Relaxed crystal structures

YNi4Hg (F-43m), relaxed in r2SCAN:
{"group": "F-43m", "cell": {"a": 6.977}, "sites": [["Y", "4a", 0, 0, 0], ["Ni", "16e", 0.624, 0.624, 0.624], ["Hg", "4c", 0.25, 0.25, 0.25]]}

ZrNi4Te (F-43m), relaxed in r2SCAN:
{"group": "F-43m", "cell": {"a": 6.934}, "sites": [["Zr", "4a", 0, 0, 0], ["Ni", "16e", 0.6258, 0.6258, 0.6258], ["Te", "4c", 0.25, 0.25, 0.25]]}

NbNi4Sb (F-43m), relaxed in PBE:
{"group": "F-43m", "cell": {"a": 6.855}, "sites": [["Nb", "4a", 0, 0, 0], ["Ni", "16e", 0.6261, 0.6261, 0.6261], ["Sb", "4c", 0.25, 0.25, 0.25]]}

ZrNi4Hg (F-43m), relaxed in r2SCAN:
{"group": "F-43m", "cell": {"a": 6.84}, "sites": [["Zr", "4a", 0, 0, 0], ["Ni", "16e", 0.6247, 0.6247, 0.6247], ["Hg", "4c", 0.25, 0.25, 0.25]]}

ThMgNi4 (F-43m), relaxed in r2SCAN:
{"group": "F-43m", "cell": {"a": 7.046}, "sites": [["Th", "4a", 0, 0, 0], ["Ni", "16e", 0.6233, 0.6233, 0.6233], ["Mg", "4c", 0.25, 0.25, 0.25]]}

ThNi4Zn (F-43m), relaxed in r2SCAN:
{"group": "F-43m", "cell": {"a": 6.969}, "sites": [["Th", "4a", 0, 0, 0], ["Ni", "16e", 0.6232, 0.6232, 0.6232], ["Zn", "4c", 0.25, 0.25, 0.25]]}

ThNi4Hg (F-43m), relaxed in r2SCAN:
{"group": "F-43m", "cell": {"a": 7.106}, "sites": [["Th", "4a", 0, 0, 0], ["Ni", "16e", 0.6237, 0.6237, 0.6237], ["Hg", "4c", 0.25, 0.25, 0.25]]}

ZrNi5 (F-43m), relaxed in PBEsol:
{"group": "F-43m", "cell": {"a": 6.607}, "sites": [["Zr", "4a", 0, 0, 0], ["Ni", "16e", 0.624, 0.624, 0.624], ["Ni", "4c", 0.25, 0.25, 0.25]]}

LaYNi4 (F-43m), relaxed in PBEsol:
{"group": "F-43m", "cell": {"a": 7.154}, "sites": [["La", "4a", 0, 0, 0], ["Ni", "16e", 0.6244, 0.6244, 0.6244], ["Y", "4c", 0.25, 0.25, 0.25]]}

CaThNi4 (F-43m), relaxed in PBEsol:
{"group": "F-43m", "cell": {"a": 7.126}, "sites": [["Th", "4a", 0, 0, 0], ["Ni", "16e", 0.6246, 0.6246, 0.6246], ["Ca", "4c", 0.25, 0.25, 0.25]]}

CaThNi4 (F-43m), relaxed in r2SCAN:
{"group": "F-43m", "cell": {"a": 7.181}, "sites": [["Th", "4a", 0, 0, 0], ["Ni", "16e", 0.6245, 0.6245, 0.6245], ["Ca", "4c", 0.25, 0.25, 0.25]]}
